Relaxed point defects in SrCu2O2 (I41/amd)

Each is one defect in a periodic cell, named by the atoms that it adds and removes. Nearby atoms may have rearranged, and its site needn't be the most stable one. Unless it was free, the lattice is the bulk crystal's, which may come from another functional.

One O vacancy (Cu20O19Sr10, charge +2), loosely relaxed in r2SCAN+rVV10:
49
Lattice="0 0 9.7976 -8.1175 -2.7058 4.8988 2.7058 -8.1175 4.8988" pbc="T T T"
Sr 0.031 -1.351 1.207
Cu 1.332 -4.054 2.505
Sr -2.707 -1.308 3.684
O 0.002 -1.265 3.698
Cu -0.007 -2.797 4.724
Cu -0.001 -5.395 4.906
Cu -5.404 -2.744 4.876
Cu -0.005 -0.344 5.331
O -2.722 -6.765 6.146
O -5.407 -4.108 6.11
Sr -2.723 -4.039 6.135
O 0.005 -4.007 6.117
O -2.693 -1.248 6.118
Cu 1.317 -6.765 7.282
Cu -1.299 -1.191 7.283
Cu -4.068 -6.779 7.388
Cu -1.352 -6.716 7.368
O 0.023 -1.256 8.546
O -2.721 -9.483 8.553
O -5.421 -6.759 8.633
O 0.026 -6.723 8.583
Sr -5.398 -4.02 8.557
O -2.683 -4.035 8.562
Sr 0.027 -4.043 8.596
Cu -2.744 -8.117 9.787
Cu -2.752 -5.407 9.776
Cu -2.669 -2.691 9.801
O -5.414 -9.492 10.976
O -2.785 -6.755 11.031
Sr -0.202 -6.69 11.006
O -0.003 -4.051 11.045
O -5.401 -3.965 11.004
O -2.655 -1.319 11.022
Sr -5.418 -6.731 11.089
Cu -4.008 -9.476 12.164
Cu -6.789 -3.889 12.171
Cu -1.319 -9.431 12.275
Cu -4.067 -4.018 12.262
Cu -1.346 -4.015 12.303
O 0.032 -6.733 13.436
O -2.714 -9.454 13.468
Sr -2.766 -6.746 13.502
O -2.723 -4.02 13.505
O -5.425 -6.963 13.604
Cu -5.419 -8.789 14.141
Cu 0.041 -8.089 14.667
Cu -5.403 -5.583 14.809
Sr -2.522 -9.403 15.901
Sr -5.402 -9.406 18.41

One O vacancy (Cu20O19Sr10, charge +1, atomic moments summing to 0.7 μB), loosely relaxed in r2SCAN+rVV10:
49
Lattice="0 0 9.7976 -8.1175 -2.7058 4.8988 2.7058 -8.1175 4.8988" pbc="T T T"
Sr 0.029 -1.34 1.231
Cu 1.336 -4.065 2.483
Sr -2.681 -1.308 3.666
O 0.009 -1.264 3.718
Cu 0.011 -2.744 4.798
Cu 0 -5.391 4.892
Cu -5.411 -2.752 4.867
Cu 0.005 -0.159 5.295
O -2.72 -6.77 6.127
O -5.412 -4.108 6.114
Sr -2.715 -4.037 6.124
O 0.002 -4.024 6.124
O -2.699 -1.286 6.098
Cu 1.336 -6.743 7.312
Cu -1.304 -1.218 7.279
Cu -4.075 -6.791 7.362
Cu -1.362 -6.723 7.361
O -2.721 -9.486 8.551
O -5.42 -6.773 8.614
O 0.008 -6.719 8.579
Sr -5.421 -4.026 8.558
O -2.69 -4.047 8.55
Sr 0.033 -4.036 8.584
O 0.012 -1.284 8.562
Cu -2.749 -8.135 9.799
Cu -2.745 -5.419 9.768
Cu -2.664 -2.694 9.781
O -5.411 -9.484 10.983
O -2.776 -6.761 11.03
Sr -0.166 -6.709 11.008
O -0.008 -4.058 11.03
O -5.398 -4.01 11.002
O -2.651 -1.327 11.01
Sr -5.424 -6.741 11.07
Cu -4.036 -9.469 12.21
Cu -6.798 -3.937 12.174
Cu -1.323 -9.438 12.257
Cu -4.066 -4.018 12.264
Cu -1.343 -4.023 12.294
O 0.023 -6.734 13.43
O -2.697 -9.452 13.47
Sr -2.758 -6.751 13.493
O -2.718 -4.021 13.502
O -5.421 -6.933 13.561
Cu -5.42 -8.69 14.335
Cu 0.038 -8.093 14.66
Cu -5.409 -5.58 14.802
Sr -2.545 -9.421 15.906
Sr -5.408 -9.432 18.373

One Sr vacancy (Cu20O20Sr9, charge -2), relaxed in r2SCAN+rVV10:
49
Lattice="0 0 9.7976 -8.1175 -2.7058 4.8988 2.7058 -8.1175 4.8988" pbc="T T T"
Sr -0.041 -1.471 1.22
Sr -2.709 -1.36 3.669
O -0.014 -1.399 3.7
Cu -0.046 -5.437 4.919
Cu -0.096 -2.766 4.926
Cu -5.462 -2.634 4.987
O -2.632 -6.694 5.992
O -0.375 -4.107 6.124
Sr -2.824 -4.019 6.121
O -2.705 -1.361 6.136
O -5.494 -3.979 6.249
Cu -4.065 -6.726 7.14
Cu 1.401 -6.866 7.315
Cu -1.288 -6.72 7.256
Cu -1.358 -1.408 7.41
O -5.413 -6.763 8.38
Sr 0.234 -4.119 8.422
O 0.037 -6.779 8.544
O -2.895 -4.101 8.54
O -2.691 -9.431 8.596
O 0.034 -1.549 8.6
Sr -5.357 -9.233 8.718
Sr -5.471 -4.299 8.717
Cu -2.757 -2.711 9.732
Cu -2.609 -8.067 9.826
Cu -2.661 -5.398 9.813
Cu -8.073 -2.781 9.886
O -0.084 -4.141 10.895
O -5.373 -9.844 11.019
Sr 0.118 -6.805 11.028
O -2.337 -6.724 11.023
O -5.462 -3.692 11.014
O -2.71 -1.359 11
Cu 1.35 -4.101 12.045
Cu -4.041 -9.513 12.223
Cu -1.431 -4.108 12.155
Cu -6.788 -4.015 12.224
Cu -4.12 -3.968 12.212
Cu -1.352 -9.422 12.299
Sr -2.951 -6.712 13.323
O 0.199 -6.734 13.443
O -2.754 -4.044 13.441
O -2.74 -9.276 13.494
O -5.414 -6.765 13.661
Cu 0.052 -8.126 14.631
Cu -5.374 -8.115 14.9
Cu -5.455 -5.413 14.898
Sr -2.667 -9.355 15.912
O -5.339 -9.551 16.045

One interstitial O atom (Cu20O21Sr10, charge -2), loosely relaxed in r2SCAN+rVV10:
51
Lattice="0 0 9.7976 -8.1175 -2.7058 4.8988 2.7058 -8.1175 4.8988" pbc="T T T"
Sr -0.019 -1.406 1.213
O -0.097 -1.428 3.678
Sr -2.763 -1.309 3.688
Cu -5.439 -2.714 4.87
Cu -0.022 -0.037 4.877
Cu 0.051 -5.437 4.974
Cu -0.066 -2.73 4.979
O -2.705 -6.576 6.129
O 0.022 -4.084 6.2
O -5.433 -4.009 6.183
O -2.859 -1.237 6.174
Sr -2.78 -3.904 6.259
Cu 1.319 -6.843 7.267
Cu -4.028 -6.798 7.376
Cu -1.367 -6.692 7.391
Cu -1.461 -1.325 7.386
Cu -4.019 -1.405 7.73
O -2.712 -9.502 8.486
O -2.241 -4.189 8.549
O -5.376 -6.989 8.622
O 0.041 -6.784 8.587
Sr -5.595 -4.375 8.621
Sr 0.14 -4.078 8.627
O -0.044 -1.334 8.57
O -4.406 -2.588 9.151
Cu -2.729 -8.126 9.719
Cu -2.594 -5.452 9.787
Cu -2.594 -2.832 9.901
O -5.453 -9.686 10.915
O -2.727 -6.805 11.009
Sr -0.04 -6.806 11.028
Sr -5.331 -6.923 11.083
O -5.455 -4.458 11.079
O 0.026 -4.154 11.072
O -2.545 -1.291 11.079
Cu -1.462 -3.955 12.146
Cu -4.158 -9.4 12.201
Cu -6.827 -4.16 12.223
Cu 1.376 -4.214 12.288
Cu -4.141 -4.039 12.286
O -3.123 -8.66 13.449
O -5.404 -6.666 13.484
O 0.053 -6.72 13.457
Sr -2.634 -6.447 13.478
O -2.748 -3.827 13.496
Cu -5.329 -8.125 14.625
Cu 0.052 -8.138 14.643
Cu -5.404 -5.373 14.764
Sr -2.633 -9.414 15.717
O -5.416 -9.485 15.877
Sr -5.35 -9.571 18.297

One interstitial O atom (Cu20O21Sr10, charge -1, atomic moments summing to 1 μB), relaxed in r2SCAN+rVV10:
51
Lattice="0 0 9.7976 -8.1175 -2.7058 4.8988 2.7058 -8.1175 4.8988" pbc="T T T"
Sr 0.001 -1.369 1.213
O -0.047 -1.406 3.664
Sr -2.74 -1.315 3.708
Cu -5.421 -2.726 4.848
Cu -0.044 -2.738 4.933
Cu -0.023 -0.032 4.877
Cu 0.034 -5.446 4.987
O -2.702 -6.67 6.143
O 0.027 -4.06 6.189
O -5.429 -4.004 6.176
O -2.859 -1.274 6.212
Sr -2.769 -3.903 6.331
Cu 1.227 -6.834 7.227
Cu -4.065 -6.802 7.345
Cu -1.384 -6.741 7.419
Cu -1.438 -1.324 7.388
O -2.695 -9.501 8.477
O -5.405 -6.878 8.605
O 0.025 -6.81 8.618
O -2.207 -4.324 8.625
Sr -5.534 -4.25 8.606
Sr 0.184 -4.102 8.612
O -0.033 -1.361 8.571
O -4.056 -2.457 8.828
Cu -2.728 -8.229 9.827
Cu -2.592 -5.599 9.824
Cu -2.571 -2.97 9.914
O -5.55 -9.621 10.872
O -2.772 -6.886 11.095
Sr -5.37 -6.795 11.054
Sr -0.002 -6.779 11.059
O -5.398 -4.184 11.06
O -0.022 -4.085 11.061
O -2.566 -1.424 11.061
Cu -4.305 -9.382 12.186
Cu -6.799 -4.093 12.233
Cu -1.687 -9.331 12.302
Cu 1.351 -4.13 12.265
Cu -4.089 -4.01 12.34
Cu -1.409 -3.977 12.265
O -3.154 -8.824 13.436
O 0.023 -6.769 13.502
O -5.358 -6.677 13.483
Sr -2.668 -6.504 13.535
O -2.718 -3.883 13.579
Cu -5.337 -8.082 14.691
Cu 0.063 -8.148 14.732
Cu -5.387 -5.376 14.764
Sr -2.544 -9.533 15.687
O -5.453 -9.484 15.878
Sr -5.35 -9.515 18.282

One interstitial Sr atom (Cu20O20Sr11, charge +2), relaxed in r2SCAN+rVV10:
51
Lattice="0 0 9.7976 -8.1175 -2.7058 4.8988 2.7058 -8.1175 4.8988" pbc="T T T"
Sr -0.063 -1.31 1.18
Cu -0.835 -4.016 3.236
Sr -2.767 -1.301 3.604
O -0.075 -1.339 3.654
Cu -0.011 -5.414 5.027
Cu -5.477 -2.649 5.016
Cu -0.016 -2.592 5.014
O -2.718 -6.844 5.999
O -2.772 -1.231 5.994
Sr -2.736 -4.034 6.097
O -5.551 -4.053 6.199
O 0.063 -3.999 6.196
Cu -4.124 -6.762 7.179
Cu -1.303 -6.757 7.171
Cu -1.36 -1.301 7.166
Cu 1.307 -6.732 7.305
O -5.431 -6.731 8.468
O -0.056 -6.691 8.539
O -2.734 -4.034 8.538
O -0.053 -1.327 8.458
O -2.736 -9.464 8.621
Sr -5.473 -4.057 8.59
Sr -0.001 -4.008 8.588
Cu -2.709 -5.946 8.959
Cu -2.747 -2.119 8.964
Cu 2.657 -8.092 9.786
Cu -2.728 -8.154 9.936
O -2.717 -6.556 10.889
O -2.769 -1.52 10.892
O -5.447 -9.448 10.978
Sr -5.413 -6.755 10.981
Sr -0.022 -6.705 11.015
Sr -2.737 -4.033 10.998
O -5.256 -4.064 11.1
O -0.221 -4.006 11.102
Cu -6.864 -4.049 12.034
Cu -1.471 -9.439 12.073
Cu -4.089 -9.457 12.209
Cu -4.659 -4.056 13.029
O -2.719 -9.494 13.437
Sr -2.714 -6.774 13.406
O -5.393 -6.713 13.459
O -0.039 -6.723 13.535
O -2.746 -4.038 13.455
Cu -5.441 -8.082 14.685
Cu -5.456 -5.467 14.827
Cu -0.049 -8.023 14.868
Sr -2.756 -9.476 15.909
O -5.457 -9.44 15.917
Cu -6.738 -6.717 16.95
Sr -5.454 -9.45 18.348

One interstitial Sr atom (Cu20O20Sr11, charge +3, atomic moments summing to 1 μB), relaxed in r2SCAN+rVV10:
51
Lattice="0 0 9.7976 -8.1175 -2.7058 4.8988 2.7058 -8.1175 4.8988" pbc="T T T"
Sr -0.058 -1.303 1.184
Cu -0.823 -4.021 3.251
Sr -2.76 -1.291 3.597
O -0.073 -1.345 3.665
Cu -0.014 -5.412 5.035
Cu -5.476 -2.651 5.024
Cu -0.019 -2.593 5.024
O -2.715 -6.839 5.996
O -2.774 -1.242 5.991
Sr -2.736 -4.032 6.1
O -5.541 -4.057 6.201
O 0.058 -3.999 6.2
Cu -4.124 -6.763 7.167
Cu -1.306 -6.747 7.167
Cu -1.359 -1.304 7.156
Cu 1.304 -6.73 7.299
O -5.424 -6.728 8.46
O -0.06 -6.691 8.53
O -0.06 -1.336 8.452
O -2.731 -9.469 8.63
Sr -5.48 -4.051 8.591
O -2.737 -4.03 8.553
Sr 0.005 -4.014 8.593
Cu -2.748 -2.104 8.948
Cu -2.723 -5.954 8.951
Cu 2.66 -8.098 9.796
Cu -2.727 -8.157 9.936
O -2.716 -6.548 10.866
O -2.764 -1.521 10.863
O -5.448 -9.448 10.98
Sr -5.415 -6.761 10.986
Sr -0.018 -6.712 11.009
Sr -2.739 -4.031 10.996
O -5.249 -4.063 11.126
O -0.23 -4.006 11.13
Cu -6.865 -4.051 12.039
Cu -1.473 -9.444 12.063
Cu -4.089 -9.456 12.204
Cu -4.67 -4.053 13.042
O -2.716 -9.49 13.427
Sr -2.721 -6.785 13.403
O -2.746 -4.038 13.442
O -5.396 -6.712 13.469
O -0.045 -6.713 13.538
Cu -5.441 -8.082 14.694
Cu -5.45 -5.469 14.834
Cu -0.049 -8.017 14.857
Sr -2.753 -9.471 15.904
O -5.452 -9.443 15.917
Cu -6.735 -6.718 16.95
Sr -5.45 -9.449 18.35

O in place of one Sr atom (Cu20O21Sr9, charge -2, atomic moments summing to 1.9 μB), relaxed in r2SCAN+rVV10:
50
Lattice="0 0 9.7976 -8.1175 -2.7058 4.8988 2.7058 -8.1175 4.8988" pbc="T T T"
Sr -0.027 -1.509 1.155
Sr -2.703 -1.334 3.62
O 0.029 -1.462 3.651
Cu -0.077 -2.86 4.843
Cu -0.07 -5.515 4.87
Cu -5.458 -2.648 4.985
Cu 0.088 -0.281 5.074
O -2.675 -6.63 5.872
Sr -2.866 -4.014 6.018
O -0.41 -4.172 6.058
O -2.71 -1.387 6.087
O -5.531 -4.083 6.172
Cu -4.078 -6.746 7.049
Cu -1.333 -6.708 7.154
Cu 1.337 -6.9 7.272
Cu -1.342 -1.437 7.338
O -5.369 -6.803 8.35
Sr 0.162 -4.175 8.369
O -0.046 -6.815 8.485
O -2.855 -4.136 8.474
O 0.056 -1.59 8.506
O -2.649 -9.446 8.57
Sr -5.456 -4.342 8.609
Sr -5.314 -9.239 8.757
Cu -2.781 -2.759 9.695
Cu -2.607 -8.092 9.815
Cu -2.672 -5.384 9.813
O -0.012 -4.214 10.835
O -5.435 -3.564 10.834
O -2.723 -1.393 10.945
O -5.404 -9.914 11.028
Sr 0.072 -6.856 11.012
O -2.382 -6.729 11.006
Cu -3.927 -3.891 11.932
Cu -6.714 -4.053 12.13
Cu -1.306 -4.106 12.121
Cu -4.018 -9.54 12.153
Cu -1.355 -9.401 12.254
Sr -3.265 -6.635 13.22
O -5.207 -4.677 13.179
O -2.635 -3.909 13.332
O -2.75 -9.164 13.42
O 0.296 -6.778 13.398
O -5.594 -7.171 13.792
Cu 0.075 -8.187 14.549
Cu -5.532 -5.624 14.876
Cu -5.431 -8.437 15.036
Sr -2.641 -9.284 15.839
O -5.294 -9.83 16.197
Cu -6.71 -6.869 16.897

O in place of one Sr atom (Cu20O21Sr9, charge -1, atomic moments summing to 1 μB), loosely relaxed in r2SCAN+rVV10:
50
Lattice="0 0 9.7976 -8.1175 -2.7058 4.8988 2.7058 -8.1175 4.8988" pbc="T T T"
Sr -0.003 -1.496 1.126
O -0.018 -1.465 3.624
Sr -2.688 -1.374 3.61
Cu -0.077 -2.842 4.84
Cu -0.072 -5.521 4.937
Cu -5.448 -2.608 5.025
Cu 0.052 -0.246 5.012
O -2.64 -6.644 5.992
O -2.747 -1.392 6.041
O -5.461 -4.105 6.136
O -0.336 -4.133 6.088
Sr -2.792 -4.013 6.058
Cu -4.087 -6.731 7.11
Cu 1.366 -6.89 7.225
Cu -1.311 -6.68 7.279
Cu -1.459 -1.412 7.361
O -5.452 -6.772 8.323
Sr 0.485 -4.071 8.316
O 0.061 -6.761 8.504
O -2.951 -4.122 8.48
O -0.062 -1.458 8.505
O -2.675 -9.46 8.559
Sr -5.484 -4.29 8.606
Sr -5.387 -9.222 8.742
Cu -2.776 -2.798 9.742
Cu -2.606 -8.074 9.758
Cu -2.677 -5.402 9.759
O -0.03 -4.148 10.758
O -5.504 -3.59 10.878
O -5.365 -9.895 11
Sr 0.088 -6.834 10.972
O -2.366 -6.73 10.964
O -2.695 -1.407 10.954
Cu -1.449 -4.116 11.949
Cu 1.366 -4.119 11.942
Cu -4.124 -4.048 12.042
Cu -6.871 -3.9 12.11
Cu -4.021 -9.571 12.184
Cu -1.385 -9.462 12.208
O -5.54 -4.732 13.197
Sr -2.862 -6.763 13.29
O -2.718 -4.063 13.282
O 0.118 -6.767 13.406
O -2.723 -9.317 13.451
O -5.246 -7.157 13.82
Cu 0.063 -8.206 14.549
Cu -5.354 -5.632 14.871
Cu -5.326 -8.393 15.1
Sr -2.602 -9.301 15.874
O -5.341 -9.851 16.189

O in place of one Sr atom (Cu20O21Sr9, charge -3, atomic moments summing to 1 μB), relaxed in r2SCAN+rVV10:
50
Lattice="0 0 9.7976 -8.1175 -2.7058 4.8988 2.7058 -8.1175 4.8988" pbc="T T T"
Sr 0.011 -1.509 1.117
O -0.011 -1.512 3.604
Sr -2.691 -1.391 3.582
Cu -0.077 -2.875 4.849
Cu -0.06 -5.498 4.943
Cu -5.438 -2.659 4.909
Cu -0.006 -0.35 5.051
O -2.633 -6.603 5.989
O -2.732 -1.406 6.041
O -0.344 -4.143 6.131
O -5.463 -4.043 6.14
Sr -2.808 -4.001 6.075
Cu -4.057 -6.761 7.161
Cu 1.381 -6.892 7.262
Cu -1.308 -6.64 7.286
Cu -1.416 -1.413 7.365
Sr 0.617 -4.008 8.315
O -5.44 -6.832 8.377
O -2.671 -9.458 8.505
O 0.055 -6.779 8.515
O -3.007 -4.109 8.477
O -0.002 -1.44 8.518
Sr -5.503 -4.339 8.606
Sr -5.369 -9.278 8.745
Cu -2.629 -8.076 9.718
Cu -2.758 -2.763 9.716
Cu -2.708 -5.391 9.751
O -0.036 -4.158 10.773
O -5.481 -3.462 10.792
O -2.431 -6.747 10.947
O -2.623 -1.332 10.91
O -5.36 -9.902 11.023
Sr 0.016 -6.82 10.977
Cu 1.359 -4.169 11.987
Cu -1.452 -4.073 11.971
Cu -4.112 -3.933 12.01
Cu -6.767 -3.923 12.085
Cu -3.997 -9.499 12.162
Cu -1.346 -9.394 12.231
O -5.5 -5.088 13.006
Sr -3.11 -6.592 13.241
O -2.7 -3.951 13.324
O -2.715 -9.123 13.408
O 0.168 -6.695 13.383
O -5.26 -7.308 14.025
Cu 0.088 -8.167 14.473
Cu -5.377 -5.654 14.959
Cu -5.359 -8.581 15.226
Sr -2.514 -9.229 15.801
O -5.558 -10.02 16.281

O in place of one Cu atom (Cu19O21Sr10, charge -1), relaxed in r2SCAN+rVV10:
50
Lattice="0 0 9.7976 -8.1175 -2.7058 4.8988 2.7058 -8.1175 4.8988" pbc="T T T"
Sr -0.013 -1.421 1.156
Cu 1.321 -3.99 2.503
O 0.06 -2.295 3.353
Sr -2.311 -1.268 3.715
Cu -0.031 -3.245 4.832
Cu -5.401 -2.641 4.956
Cu 0.011 -5.724 5.214
O -2.7 -1.377 6.119
O -2.706 -6.729 6.17
O -5.45 -4.014 6.181
Sr -2.782 -4.047 6.205
O -0.13 -4.243 6.319
Cu 1.406 -6.731 7.343
Cu -1.358 -6.768 7.431
Cu -4.054 -6.674 7.43
Cu -1.388 -1.386 7.397
O 2.694 -8.095 8.001
O -2.724 -9.433 8.596
O 0.034 -6.787 8.627
O -5.425 -6.592 8.636
O -2.609 -4.056 8.593
Sr 0.039 -4.098 8.647
Sr -5.843 -3.87 8.624
O 0 -1.352 8.574
Cu -2.655 -5.427 9.807
Cu -2.661 -8.109 9.869
Cu -2.729 -2.783 9.894
O -5.461 -8.977 10.947
Sr -5.324 -6.538 11.047
O -0.004 -4.236 11.023
O -5.42 -3.892 11.031
Sr 0.188 -6.794 11.063
O -2.674 -6.739 11.095
O -2.738 -1.408 11.111
Cu -4.177 -9.37 12.241
Cu -1.413 -9.437 12.2
Cu -1.402 -4.099 12.224
Cu -6.759 -3.999 12.27
Cu -4.079 -3.931 12.316
O -2.741 -9.368 13.467
O 0.039 -6.847 13.522
O -5.371 -6.716 13.487
Sr -2.662 -6.723 13.513
O -2.711 -4.046 13.539
Cu 0.002 -8.253 14.695
Cu -5.407 -5.334 14.695
Cu -5.378 -7.997 14.815
Sr -2.792 -9.398 15.958
O -5.371 -9.302 16.057
Sr -5.396 -9.399 18.401

O in place of one Cu atom (Cu19O21Sr10, charge -3), loosely relaxed in r2SCAN+rVV10:
50
Lattice="0 0 9.7976 -8.1175 -2.7058 4.8988 2.7058 -8.1175 4.8988" pbc="T T T"
Sr -0.03 -1.496 1.187
O 0.002 -2.48 3.357
Sr -2.053 -1.136 3.737
Cu -0.09 -3.333 4.894
Cu -5.491 -2.644 5.027
Cu -0.021 -5.784 5.247
O -2.718 -1.359 6.099
O -2.69 -6.765 6.158
O -5.485 -4.05 6.226
Sr -2.862 -4.03 6.214
O -0.394 -4.312 6.35
Cu 1.386 -6.641 7.216
Cu -1.315 -6.761 7.414
Cu -1.384 -1.39 7.364
Cu -3.997 -6.659 7.458
O -2.891 -9.485 8.62
O 0.075 -6.725 8.624
O -5.419 -6.556 8.586
Sr 0.132 -4.109 8.6
O -2.502 -3.98 8.584
O -0.007 -1.359 8.573
Sr -6.111 -3.793 8.65
Cu -2.568 -5.434 9.691
Cu -2.672 -8.153 9.885
Cu -2.727 -2.797 9.952
O -5.42 -8.811 10.858
O -2.561 -6.7 11.033
Sr -5.194 -6.489 10.983
O -0.024 -4.267 10.973
O -5.418 -3.848 11.028
Sr 0.134 -6.764 11.051
O -2.775 -1.437 11.193
Cu -4.065 -9.315 12.118
Cu -1.428 -9.439 12.196
Cu -1.403 -4.124 12.232
Cu -6.785 -3.99 12.239
Cu -4.074 -3.911 12.319
O -5.404 -10.76 12.781
O -2.713 -9.35 13.508
O 0.035 -6.913 13.526
Sr -2.654 -6.754 13.488
O -5.323 -6.718 13.489
O -2.739 -4.141 13.548
Cu 0.014 -8.278 14.765
Cu -5.355 -8.081 14.768
Cu -5.397 -5.394 14.763
O -5.359 -9.426 15.994
Sr -2.764 -9.38 15.995
Cu -6.676 -6.748 17.019
Sr -5.459 -9.371 18.385

O in place of one Cu atom (Cu19O21Sr10, charge -2, atomic moments summing to 1 μB), loosely relaxed in r2SCAN+rVV10:
50
Lattice="0 0 9.7976 -8.1175 -2.7058 4.8988 2.7058 -8.1175 4.8988" pbc="T T T"
Sr -0.021 -1.407 1.176
O -0.008 -2.395 3.317
Sr -2.2 -1.227 3.744
Cu -0.051 -3.306 4.827
Cu -5.438 -2.643 4.991
Cu -0.009 -5.764 5.244
O -2.693 -1.376 6.128
O -2.699 -6.726 6.164
O -5.454 -4.016 6.222
Sr -2.789 -4.031 6.219
O -0.178 -4.262 6.332
Cu 1.4 -6.686 7.302
Cu -1.344 -6.762 7.427
Cu -4.053 -6.655 7.419
Cu -1.383 -1.379 7.414
O -2.806 -9.455 8.611
O 0.047 -6.76 8.629
O -5.43 -6.6 8.619
Sr 0.08 -4.084 8.641
O -2.538 -4.026 8.604
O 0.007 -1.34 8.591
Sr -5.997 -3.851 8.656
Cu -2.634 -5.417 9.793
Cu -2.67 -8.113 9.86
Cu -2.718 -2.783 9.929
O -5.434 -8.936 10.913
Sr -5.305 -6.522 11.029
O -0.023 -4.287 10.992
O -5.423 -3.876 11.034
Sr 0.172 -6.787 11.061
O -2.661 -6.734 11.08
O -2.743 -1.403 11.146
Cu -1.397 -9.441 12.222
Cu -4.129 -9.335 12.211
Cu -1.421 -4.103 12.206
Cu -6.765 -3.978 12.272
Cu -4.081 -3.923 12.321
O -5.419 -10.76 12.88
O -2.721 -9.353 13.491
O 0.022 -6.865 13.523
O -5.352 -6.705 13.498
Sr -2.66 -6.712 13.502
O -2.726 -4.065 13.549
Cu -0.001 -8.267 14.704
Cu -5.356 -8.042 14.787
Cu -5.4 -5.366 14.76
O -5.342 -9.375 16.009
Sr -2.773 -9.385 15.979
Cu -6.749 -6.729 17.105
Sr -5.427 -9.354 18.37

Sr in place of one O atom (Cu20O19Sr11, charge +2), loosely relaxed in r2SCAN+rVV10:
50
Lattice="0 0 9.7976 -8.1175 -2.7058 4.8988 2.7058 -8.1175 4.8988" pbc="T T T"
Sr 0.004 -1.298 1.231
Sr -2.722 -1.316 3.725
O -0.008 -1.254 3.682
Cu 0.022 -3.186 4.052
Cu -0.011 -5.411 5.043
Cu -5.396 -2.59 5.046
O 0.008 -3.821 5.999
O -2.736 -6.734 6.103
Sr -2.687 -4.04 6.105
Sr 0.005 -1.359 6.123
O -5.332 -4.004 6.222
O -2.51 -1.344 6.224
Cu 1.228 -6.714 7.223
Cu -4.156 -6.771 7.264
Cu -1.421 -6.736 7.375
Cu -1.909 -1.296 8.152
Sr 0.045 -4.08 8.534
O -2.759 -9.463 8.571
O -0.037 -6.753 8.57
O -5.467 -6.696 8.564
Sr -5.399 -3.996 8.619
O -2.671 -4 8.574
O -0.007 -1.248 8.584
Cu -2.753 -8.087 9.791
Cu -2.736 -5.364 9.8
Cu -2.704 -2.745 9.93
O -0.013 -4.14 10.922
O -5.461 -9.381 10.958
O -2.766 -6.728 11.028
Sr -0.124 -6.749 11.035
Sr -5.42 -6.712 11.063
O -5.61 -4 11.126
O -2.758 -1.34 11.12
Cu -1.406 -9.459 12.055
Cu -4.029 -9.417 12.115
Cu -4.011 -4.002 12.07
Cu -1.403 -4.035 12.109
Cu -6.212 -4.022 13.068
O -2.693 -9.431 13.376
O -2.709 -3.999 13.392
Sr -2.778 -6.751 13.475
O -0.012 -6.739 13.549
O -5.445 -6.733 13.57
Cu -5.429 -10.156 14.033
Cu -0.01 -8.027 14.862
Cu -5.408 -5.434 14.859
Cu -5.426 -8.081 15.047
Sr -2.649 -9.412 15.885
Cu -6.707 -6.797 16.986
Sr -5.446 -9.401 18.369

Sr in place of one O atom (Cu20O19Sr11, charge +4), loosely relaxed in r2SCAN+rVV10:
50
Lattice="0 0 9.7976 -8.1175 -2.7058 4.8988 2.7058 -8.1175 4.8988" pbc="T T T"
Sr -0.001 -1.302 1.25
Sr -2.724 -1.334 3.74
O 0.004 -1.216 3.726
Cu 0.009 -3.177 4.022
Cu 0 -5.387 5.022
Cu -5.39 -2.598 5.095
O 0.004 -3.791 5.966
O -2.719 -6.794 6.118
Sr -2.669 -4.063 6.111
Sr -0.002 -1.351 6.123
O -5.299 -4.053 6.218
O -2.512 -1.308 6.263
Cu -4.154 -6.833 7.236
Cu 1.202 -6.694 7.209
Cu -1.418 -6.751 7.406
Cu -1.946 -1.286 8.154
O -5.46 -6.728 8.524
Sr 0.016 -4.07 8.524
O -2.774 -9.498 8.593
O -0.02 -6.747 8.586
Sr -5.384 -3.998 8.621
O -2.679 -4.002 8.596
O -0.034 -1.263 8.582
Cu -2.755 -8.118 9.81
Cu -2.724 -5.365 9.823
Cu -2.696 -2.742 9.941
O -0.004 -4.142 10.924
O -5.481 -9.362 10.962
Sr -0.161 -6.752 11.037
Sr -5.421 -6.703 11.048
O -2.76 -6.745 11.027
O -2.732 -1.334 11.126
O -5.619 -3.977 11.156
Cu -3.997 -9.409 12.041
Cu -1.432 -9.472 12.054
Cu -4.02 -4.023 12.093
Cu -1.408 -4.043 12.095
Cu -6.244 -3.935 13.068
O -2.729 -9.451 13.373
O -2.701 -4.017 13.392
Sr -2.748 -6.759 13.479
O -5.449 -6.779 13.579
O -0.003 -6.738 13.558
Cu -5.401 -10.102 13.909
Cu -5.399 -5.394 14.778
Cu -0.008 -8.026 14.861
Cu -5.421 -7.946 15.071
Sr -2.599 -9.43 15.895
Cu -6.721 -6.826 16.988
Sr -5.453 -9.416 18.409

Sr in place of one O atom (Cu20O19Sr11, charge +3, atomic moments summing to 0.8 μB), loosely relaxed in r2SCAN+rVV10:
50
Lattice="0 0 9.7976 -8.1175 -2.7058 4.8988 2.7058 -8.1175 4.8988" pbc="T T T"
Sr 0.001 -1.3 1.245
Sr -2.724 -1.327 3.733
O -0.004 -1.231 3.712
Cu 0.019 -3.181 4.038
Cu -0.004 -5.401 5.039
Cu -5.399 -2.599 5.064
O 0.005 -3.804 5.986
O -2.723 -6.764 6.114
Sr -2.682 -4.053 6.107
Sr -0.006 -1.355 6.127
O -5.319 -4.028 6.22
O -2.515 -1.325 6.241
Cu 1.22 -6.704 7.212
Cu -4.148 -6.804 7.257
Cu -1.412 -6.744 7.393
Cu -1.932 -1.292 8.147
O -5.463 -6.714 8.546
Sr 0.025 -4.074 8.53
O -2.769 -9.48 8.58
O -0.019 -6.752 8.58
Sr -5.387 -3.994 8.615
O -2.677 -4.001 8.583
O -0.025 -1.263 8.583
Cu -2.754 -8.099 9.796
Cu -2.734 -5.365 9.809
Cu -2.701 -2.744 9.934
O -0.005 -4.147 10.924
O -5.463 -9.371 10.959
Sr -0.152 -6.753 11.036
O -2.762 -6.735 11.027
Sr -5.416 -6.709 11.054
O -5.616 -3.992 11.135
O -2.743 -1.338 11.122
Cu -1.426 -9.468 12.049
Cu -4.015 -9.406 12.09
Cu -4.019 -4.01 12.081
Cu -1.405 -4.038 12.101
Cu -6.237 -3.979 13.058
O -2.708 -9.437 13.379
O -2.707 -4.007 13.389
Sr -2.755 -6.749 13.481
O -5.447 -6.764 13.582
O -0.004 -6.738 13.554
Cu -5.426 -10.116 13.965
Cu -5.41 -5.416 14.823
Cu -0.006 -8.028 14.86
Cu -5.41 -8.011 15.049
Sr -2.613 -9.42 15.89
Cu -6.711 -6.812 16.988
Sr -5.452 -9.408 18.396
